Relaxed structures: amorphous As25Sb25Se25Te25

A learned potential made each cell by melting and quenching, and DFT then relaxed it at 0 K.

A cell of the glass, with its volume free (As25Sb25Se25Te25), relaxed in r2SCAN+rVV10:
100
Lattice="14.6113 0 0 0 14.6113 0 0 0 14.6113" pbc="T T T"
Sb 7.695 8.682 0.004
Te 3.583 4.86 0.189
Se 1.605 13.892 0.509
Se 14.276 6.082 0.653
Se 0.346 2.679 0.884
Se 1.783 9.396 0.966
Se 11.306 3.079 1.149
Sb 13.8 8.613 1.169
As 10.094 12.489 1.226
As 9.318 1.675 1.315
Sb 4.407 11.789 1.392
Te 10.725 7.117 1.523
Sb 4.522 7.138 1.798
Te 6.368 13.784 1.914
As 0.152 0.561 1.974
As 2.06 3.959 2.145
Se 10.822 14.588 2.188
Te 13.442 11.981 2.334
Se 6.57 5.694 2.514
Te 3.719 1.993 2.746
Te 8.84 11.124 3.097
As 2.423 6.553 3.392
Sb 10.772 5.19 3.56
Sb 1.983 9.252 3.582
Te 4.858 10.1 3.636
Sb 11.549 10.067 3.748
As 2.762 13.229 3.731
Se 13.967 8.383 3.767
As 1.695 0.857 3.96
As 0.752 11.733 4.072
Te 13.514 5.007 4.222
Se 7.462 2.959 4.465
Sb 5.519 4.646 4.647
Sb 7.908 8.047 4.606
Se 10.734 2.212 5.119
Te 8.322 13.972 5.074
Te 10.577 7.458 5.395
As 12.299 13.499 5.421
Sb 13.447 2.61 5.728
Sb 1.763 6.03 5.994
Se 3.563 13.514 6.047
As 11.348 11.313 6.15
Se 6.949 6.267 6.217
As 10.415 0.203 6.444
Sb 6.733 1.35 6.393
Te 1.789 3.303 6.397
As 5.536 11.968 6.389
Te 7.981 9.887 6.812
Te 2.288 9.298 6.909
Sb 0.782 11.931 7.023
Sb 9.614 4.246 7.146
Te 13.298 10.018 7.343
Te 13.658 14.288 7.538
As 3.87 6.496 7.591
As 12.23 3.704 7.946
Se 5.061 4.41 7.973
As 4.413 10.302 7.987
Se 8.483 2.143 8.261
Sb 6.281 8.318 8.479
Se 8.998 12.73 8.586
Te 6.447 13.443 8.573
Te 13.581 5.828 8.675
Se 3.98 0.686 8.931
Sb 3.064 3.492 9.446
Se 9.259 5.756 9.433
As 2.348 6.198 9.522
Sb 11.858 1.54 9.677
Te 1.612 12.697 9.803
Se 10.712 9.611 10.085
As 0.63 8.967 10.217
As 3.815 11.281 10.268
Se 14.342 2.07 10.357
As 14.142 11.163 10.618
Te 6.874 9.965 10.784
Se 11.707 13.252 10.752
Sb 5.583 0.847 10.94
Sb 9.411 11.722 10.941
Sb 8.458 3.797 10.951
Te 4.049 7.305 11.181
As 13.396 5.573 11.282
As 2.612 9.525 11.597
Se 10.787 2.868 11.743
Te 4.718 3.383 11.834
As 0.241 0.348 11.993
As 13.864 7.902 11.991
Sb 10.243 7.998 12.025
Se 0.884 4.57 12.091
As 7.545 7.682 12.094
Te 4.146 13.821 12.74
Se 14.362 11.452 12.988
Sb 12.159 12.917 13.264
Sb 1.382 6.779 13.416
Te 8.95 0.626 13.517
Se 13.091 0.709 13.586
Sb 2.329 1.285 13.586
Te 8.275 4.979 13.604
Te 5.586 10.382 13.848
Se 9.988 9.839 13.919
Sb 11.076 5.107 14.063
As 7.982 13.058 14.595

A cell of the glass, with its volume free (As25Sb25Se25Te25), relaxed in r2SCAN+rVV10:
100
Lattice="14.6174 0 0 0 14.6174 0 0 0 14.6174" pbc="T T T"
As 1.092 1.377 0.044
Te 5.519 12.524 0.021
As 12.979 5.09 0.229
Te 7.601 7.639 0.224
Te 1.699 12.27 0.162
Se 13.18 7.495 0.693
Sb 13.268 2.044 0.868
Sb 9.704 5.785 0.954
As 7.119 14.42 1.001
Se 8.45 3.537 1.136
As 0.314 10.225 1.079
As 1.669 4.408 1.401
Se 10.247 12.124 1.414
Sb 4.997 7.216 1.925
Se 13.072 14.457 2.22
Sb 10.454 0.331 2.333
Se 3.738 0.422 2.337
Sb 6.109 3.396 2.318
Te 1.937 6.907 2.33
As 14.024 4.158 2.394
Sb 8.124 10.832 2.521
Se 3.508 11.217 2.786
Sb 1.935 13.28 3.02
Sb 11.215 8.813 3.058
Se 9.597 6.798 3.388
Te 7.174 13.343 3.396
Se 11.146 2.697 3.496
Se 5.894 5.52 3.745
Se 13.483 11.57 4.008
Se 5.873 9.099 4.07
Se 7.039 2.018 4.399
Se 9.646 10.326 4.62
Te 1.236 2.483 4.65
Se 12.9 7.666 4.65
Sb 0.185 9.446 4.734
Sb 3.864 1.329 4.796
As 12.549 1.303 4.915
As 3.956 10.217 4.974
Te 10.555 14.176 5.355
Sb 2.51 4.868 5.452
As 5.14 12.245 5.994
Te 2.777 13.599 6.024
Sb 12.133 11.941 6.253
Te 10.596 4.469 6.395
Sb 8.331 7.911 6.502
Sb 7.014 3.22 6.773
Te 0.197 5.537 6.965
As 12.153 2.545 7.083
As 7.329 10.395 7.057
Te 4.122 3.693 7.459
Te 4.511 8.101 7.547
Se 10.669 8.31 7.465
Te 14.303 9.484 7.538
Te 13.783 13.865 7.474
Te 7.254 0.534 7.612
As 14.424 3.196 8.078
Se 8.903 11.76 8.245
Se 4.558 11.966 8.329
Te 7.529 6.163 8.653
Sb 11.248 0.586 8.751
Sb 1.209 11.545 8.755
As 5.792 9.952 8.94
Sb 10.322 5.561 9.084
As 2.427 7.897 9.196
Sb 10.5 10.087 9.563
Te 2.443 1.233 9.692
As 10.162 2.949 9.971
Te 13.593 4.777 10.011
Sb 5.933 0.547 10.2
Te 6.174 3.379 10.429
Se 2.639 9.938 10.379
Se 13.152 1.016 10.488
Se 13.852 11.779 10.481
Te 8.402 8.722 10.87
Te 3.319 6.467 11.258
As 12.154 3.056 11.447
Se 14.141 7.982 11.593
Sb 2.436 13.708 11.585
Se 8.085 0.292 11.734
As 2.935 2.867 11.736
As 11.735 8.138 11.765
Se 10.64 11.918 11.836
Sb 8.457 2.828 12.03
Te 6.241 11.97 12.023
As 5.031 8.215 12.171
As 0.048 10.268 12.186
Te 10.781 5.769 12.273
As 0.626 2.831 12.741
Sb 8.648 10.698 12.903
As 6.376 6.25 12.957
Te 4.082 0.866 13.096
Sb 14.615 14.024 13.194
As 0.671 5.062 13.821
Sb 12.854 11.025 14.027
As 11.441 8.75 14.132
Se 10.536 0.685 14.221
Se 4.079 9.24 14.178
Sb 1.63 8.23 14.335
As 9.047 13.418 14.299
Te 4.595 5.017 14.429

A cell of the glass, with its volume free (As25Sb25Se25Te25), relaxed in r2SCAN+rVV10:
100
Lattice="14.5234 0 0 0 14.5234 0 0 0 14.5234" pbc="T T T"
Se 6.421 0.81 0.009
Se 3.871 12.595 0.002
Sb 2.91 4.712 0.053
Te 9.524 2.081 0.264
Se 9.941 6.476 0.282
Te 11.251 9.933 0.355
Sb 0.454 1.793 0.794
As 1.759 9.935 0.784
Sb 6.346 12.576 0.778
Te 11.892 3.204 1.158
Te 6.217 9.56 1.429
Sb 9.551 13.554 1.433
As 12.251 13.694 1.379
Te 3.325 1.895 1.534
Se 0.267 4.361 1.561
Se 3.965 6.252 1.826
As 12.976 11.362 1.764
Te 0.656 8.074 2.242
Se 7.475 5.289 2.461
Se 9.319 11.097 2.555
Se 1.182 13.115 2.725
As 2.467 11.092 2.883
Sb 8.439 2.621 3.123
Se 5.981 13.43 3.22
As 11.041 3.362 3.667
Se 11.532 8.438 3.653
Sb 2.877 0.242 3.892
Sb 1.536 4.368 3.937
Se 9.347 0.05 3.993
Sb 8.227 7.34 3.992
Sb 11.494 11.016 3.983
As 11.592 0.967 4.227
As 0.783 9.858 4.226
Sb 5.581 4.722 4.257
Te 0.492 1.779 4.517
Se 13.827 5.528 4.57
Sb 5.541 11.252 4.648
Se 5.934 7.115 5.258
Se 7.566 3.569 5.595
Te 2.723 8.867 5.659
As 11.649 7.628 5.902
Te 9.63 5.857 5.965
Te 8.094 11.125 6.083
Se 4.224 12.801 6.216
Se 4.021 2.204 6.282
Te 0.275 12.378 6.414
Se 11.466 1.304 6.626
Sb 14.415 6.875 6.739
As 7.281 0.277 6.76
As 11.564 13.452 6.987
Te 2.206 5.13 7.172
Sb 1.679 2.348 7.573
Te 11.314 9.543 7.676
Sb 2.52 11.142 7.688
As 8.541 2.023 8.007
Sb 7.44 8.295 8.022
As 7.661 12.773 8.105
Sb 5.004 0.7 8.233
As 12.504 5.783 8.32
Se 5.185 9.588 8.328
As 5.791 4.554 8.521
As 13.616 13.55 8.459
As 10.008 13.029 8.898
Se 13.564 2.614 9.436
As 6.632 2.513 9.524
Te 1.228 8.953 9.544
As 12.286 7.916 9.562
Se 9.749 0.715 9.744
As 9.323 5.455 9.703
As 7.015 6.265 9.79
Se 2.309 13.035 9.857
Se 2.953 2.194 9.974
Sb 14.159 4.975 10.243
Sb 3.91 8.248 10.198
Te 8.858 9.687 10.193
Sb 3.659 4.658 10.329
Te 12.943 11.772 10.253
As 10.386 7.242 11.112
Te 5.728 13.621 11.084
Sb 0.03 0.925 11.367
Sb 1.098 11.387 11.401
Te 8.929 3.802 11.72
Te 4.163 10.269 12.129
Sb 7.996 0.318 12.195
Te 12.087 5.163 12.204
As 7.354 10.697 12.211
Se 12.149 0.855 12.444
Te 5.069 3.888 12.671
Te 13.036 9.268 12.845
Te 9.393 12.438 12.825
Te 1.729 6.8 12.866
Te 6.565 7.104 12.894
Se 0.791 2.887 12.956
Sb 4.184 0.39 13.239
As 12.668 13.242 13.442
Se 0.53 13.501 13.571
As 8.218 5.197 14.009
As 8.009 9.016 13.983
Sb 13.66 6.837 14.1
Sb 3.927 8.399 14.501

A cell of the glass, with its volume free (As25Sb25Se25Te25), relaxed in r2SCAN+rVV10:
100
Lattice="14.598 0 0 0 14.598 0 0 0 14.598" pbc="T T T"
Sb 6.534 2.773 0.03
Se 7.385 10.266 0.038
Se 12.436 2.353 0.072
Te 11.096 12.934 0.103
As 13.198 7.744 0.32
Sb 2.241 0.728 0.545
As 2.326 7.806 0.499
As 14.496 11.151 0.822
Sb 10.775 4.811 1.18
Sb 7.986 13.549 1.597
Se 6.442 4.782 1.656
Te 2.295 5.556 1.82
Te 9.02 1.541 1.857
Se 9.248 6.957 2.008
Se 4.388 1.487 2.05
Se 11.042 10.241 2.206
Te 0.701 8.978 2.267
Te 4.807 9.919 2.278
Te 2.055 12.806 2.336
Te 5.137 13.608 2.286
Te 13.106 5.35 2.67
Te 12.109 14.007 2.781
Te 0.833 2.169 3.116
As 12.893 2.855 3.519
Sb 8.242 4.407 3.497
Sb 4.365 6.53 3.529
Sb 10.835 8.133 3.687
Sb 7.239 10.907 4.107
Sb 2.901 10.291 4.274
Sb 0.468 14.166 4.263
Sb 11.235 11.781 4.351
Se 3.827 4.383 4.914
Se 7.008 2.533 4.987
Te 8.274 13.521 5.034
Se 7.18 6.182 5.097
Te 13.804 10.861 5.23
Se 3.032 7.86 5.37
Te 9.025 9.241 5.615
As 9.913 1.531 5.699
Se 0.398 4.97 5.698
As 5.117 11.416 5.731
Sb 5.485 14.143 5.674
Te 12.185 0.135 5.752
As 13.363 3.156 5.951
As 5.9 4.36 6.142
Te 10.874 4.031 6.24
Te 2.331 0.453 6.374
Sb 14.447 7.36 6.491
Se 11.876 7.462 7.076
Sb 2.104 12.583 7.668
Se 6.379 8.325 7.89
Te 9.143 0.648 8.08
As 8.377 4.196 8.128
Sb 13.354 10.688 8.078
Se 11.049 11.833 8.113
Sb 4.217 6.926 8.252
Sb 5.247 10.588 8.34
Te 4.623 2.599 8.609
Sb 5.803 14.543 8.671
Se 14.429 12.946 8.842
As 1.828 5.005 8.936
Se 2.372 8.729 8.87
Se 7.375 11.929 8.851
Se 9.075 6.356 8.996
As 11.457 6.188 9.097
As 0.54 7.115 9.088
Sb 9.41 10.082 9.176
As 14.488 3.438 9.32
As 9.798 2.722 9.548
Se 3.65 13.338 9.643
As 6.513 3.991 9.838
Se 1.155 1.585 10.179
Te 11.708 8.41 10.668
As 4.75 6.5 10.888
As 7.817 2.225 10.998
Te 11.898 0.372 11.115
As 2.509 5.431 11.277
Se 13.536 4.131 11.413
Te 9.697 11.473 11.648
Sb 3.377 2.946 11.873
Se 7.915 7.565 11.906
Te 4.241 8.903 11.924
As 0.472 9.373 12.347
As 1.589 12.758 12.408
Sb 14.12 1.766 12.513
Sb 6.968 11.734 12.507
As 12.685 12.92 12.559
Te 8.741 3.79 12.906
Sb 9.972 8.686 13.041
Te 3.814 13.993 13.138
Se 4.98 4.45 13.349
Te 11.602 6.134 13.431
As 0.548 7.131 13.475
Se 7.416 14.042 13.598
As 13.032 9.9 13.693
Sb 10.311 1.148 13.779
Sb 6.197 8.045 13.822
Se 1.606 3.063 13.921
As 1.852 10.768 13.9
As 14.558 13.786 13.965

A cell of the glass, with its volume free (As25Sb25Se25Te25), relaxed in r2SCAN+rVV10:
100
Lattice="14.5506 0 0 0 14.5506 0 0 0 14.5506" pbc="T T T"
Te 2.611 4.802 0.293
Se 14.172 6.521 0.287
Te 9.833 11.536 0.365
Te 7.115 0.291 0.457
Sb 8.831 8.795 0.571
Te 4.232 7.096 0.668
As 5.091 13.051 0.815
Sb 14.517 2.656 1.047
As 8.925 5.7 1.028
Te 8.901 3.02 1.19
Se 12.492 1.025 1.256
Sb 0.263 8.874 1.27
As 5.62 2.252 1.376
As 3.753 0.541 1.503
Se 6.208 9.433 1.706
As 3.397 10.77 1.777
Te 1.042 12.088 1.756
As 13.044 5.218 1.933
As 2.651 8.383 2.346
Te 10.742 6.343 2.855
Sb 11.402 11.734 3.134
Te 9.607 13.92 3.406
Sb 13.438 14.406 3.381
Te 0.591 2.263 3.791
Sb 8.374 3.715 3.894
Te 5.545 5.748 3.858
As 1.832 6.188 3.929
Sb 13.258 8.531 3.916
As 3.178 0.322 3.957
As 2.955 4.011 4.004
As 9.719 9.751 3.965
As 7.759 11.27 4.018
As 13.92 5.893 4.145
As 6.165 9.326 4.107
Te 5.327 13.285 4.143
As 7.776 7.447 4.157
As 3.632 11.24 4.234
As 1.672 12.817 4.204
Se 6.725 1.848 4.659
Se 10.436 2.774 5.185
Sb 11.38 0.181 5.435
Te 0.844 9.629 5.453
Se 12.17 11.883 5.785
As 1.552 7.175 6.25
As 3.508 3.498 6.363
As 8.072 12.09 6.355
Se 8.258 7.508 6.523
Sb 8.331 1.29 6.642
Se 12.392 8.047 6.564
Sb 10.158 10.293 6.587
Sb 5.235 5.593 6.674
Se 0.436 0.634 6.824
Sb 10.678 6.163 6.762
Se 3.746 7.739 6.98
Sb 2.984 0.151 7.198
Se 2.782 12.118 7.432
Te 6.511 10.381 7.597
Te 12.825 3.811 7.657
Se 1.727 4.446 7.651
Se 6.155 0.088 7.947
Te 7.724 3.66 8.125
Sb 14.236 12.874 8.144
Se 11.974 14.149 8.909
Sb 0.485 2.603 9.121
As 10.842 3.153 9.211
Se 10.898 6.962 9.246
Sb 5.471 2.243 9.252
Sb 4.932 12.035 9.272
Te 0.146 7.083 9.539
Se 13.03 10.634 9.618
Te 6.828 6.844 9.771
Sb 1.034 9.738 9.806
Se 2.733 0.59 9.875
Te 9.415 10.799 10.153
Sb 8.457 0.127 10.405
Se 4.169 9.717 10.421
As 1.36 13.125 10.351
Se 3.846 5.057 10.59
Sb 12.444 1.433 10.694
As 11.363 5.049 10.692
Sb 8.942 8.024 11.326
Sb 11.923 12.29 11.401
Se 6.567 1.531 11.502
Te 7.409 12.235 11.47
Se 0.446 3.738 11.595
Sb 1.624 6.026 11.688
As 5.223 6.616 11.803
Se 9.305 4.984 12.015
Te 14.297 13.855 12.227
Te 10.341 0.6 12.504
Te 0.929 9.683 12.692
Te 4.169 12.968 12.877
Sb 3.741 10.138 12.984
Se 7.19 8.911 13.107
Se 6.375 5.154 13.456
Sb 4.598 3.227 13.574
Se 11.08 7.964 13.628
As 10.741 5.614 13.894
Te 12.422 11.159 14.032
Te 2.002 1.026 14.216

A cell of the glass, with its volume free (As25Sb25Se25Te25), relaxed in r2SCAN+rVV10:
100
Lattice="14.5102 0 0 0 14.5102 0 0 0 14.5102" pbc="T T T"
Te 5.13 1.596 0.067
Se 3.129 6.894 0.234
Sb 9.258 9.541 0.213
Se 12.992 14.204 0.416
Te 10.408 6.818 0.484
Te 2.412 13.034 0.487
Te 14.497 8.474 0.687
Sb 13.096 10.907 1.229
Sb 0.719 0.766 1.32
As 5.086 10.529 1.397
Te 13.107 3.478 1.455
As 7.022 13.386 1.554
Te 6.461 8.231 1.706
Sb 3.831 4.882 1.809
Sb 11.461 1.122 2.004
Te 9.604 12.832 2.155
Se 7.513 4.71 2.562
Sb 12.261 7.269 2.755
Te 3.978 1.742 2.864
Se 11.436 9.753 2.972
Se 1.686 5.358 3.165
Se 5.977 11.946 3.194
Sb 1.873 8.964 3.392
Se 7.903 1.184 3.469
Sb 9.846 4.188 3.615
Te 1.101 11.716 3.554
As 0.971 3.147 4.048
Te 13.447 0.28 4.282
Sb 6.293 3.09 4.294
Se 10.421 6.522 4.535
Se 4.023 9.492 4.736
As 9.874 12.957 4.771
Sb 6.336 7.966 5.379
Te 14.34 8.354 5.352
Sb 13.534 11.116 5.435
As 2.832 2.378 5.463
Sb 9.06 10.463 5.481
As 7.921 14.4 5.471
Se 14.035 4.243 5.658
Se 8.654 3.664 5.944
Sb 12.344 2.234 5.959
Se 5.072 5.771 5.977
Te 4.086 13.216 6.095
Sb 1.519 0.089 6.461
Sb 2.569 6.249 6.52
As 9.367 1.498 6.809
As 6.866 11.353 6.761
Se 8.486 7.179 6.99
As 5.804 1.93 7.296
Se 10.89 10.605 7.324
Sb 2.968 10.726 7.512
As 5.785 9.328 7.628
As 2.48 3.734 7.653
Te 0.289 11.848 7.861
Te 11.785 6.626 8.108
Te 13.475 1.088 8.329
As 4.739 14.407 8.397
As 4.876 3.86 8.514
Se 11.209 4.165 8.573
As 7.87 1.773 8.732
Se 2.52 0.717 8.831
As 7.727 8.375 8.883
Te 2.953 7.767 9.009
Te 7.637 12.505 8.98
As 11.204 14.24 8.987
Sb 8.563 4.429 9.061
Sb 9.784 10.591 9.742
Se 3.465 11.877 9.809
Te 6.313 6.716 10.401
Te 1.653 3.699 10.523
Te 10.672 7.533 10.501
Se 11.675 12.418 10.486
Sb 14.011 5.528 10.55
As 10.571 1.423 10.714
Te 5.011 2.666 10.889
Sb 5.517 10.662 10.867
Se 14.29 9.294 11.039
As 1.338 7.448 11.107
Te 0.408 13.345 11.443
Se 8.771 3.883 11.618
Te 12.881 2.087 11.779
Te 7.386 14.409 11.878
As 3.668 4.636 12.006
As 8.108 6.137 12.283
Se 8.296 9.265 12.381
Sb 2.775 14.508 12.582
As 5.581 12.644 12.698
Sb 10.07 14.278 12.8
Te 3.511 9.827 12.854
Sb 12.539 8.001 13.044
Sb 0.862 11.066 12.996
Se 13.924 5.586 13.186
As 1.202 2.031 13.489
Sb 11.577 3.845 13.564
Se 11.48 10.689 13.614
Se 6.312 5.259 13.748
As 5.312 7.484 13.929
As 3.228 3.29 14.148
Se 9.696 1.835 14.44
As 6.862 11.509 14.445
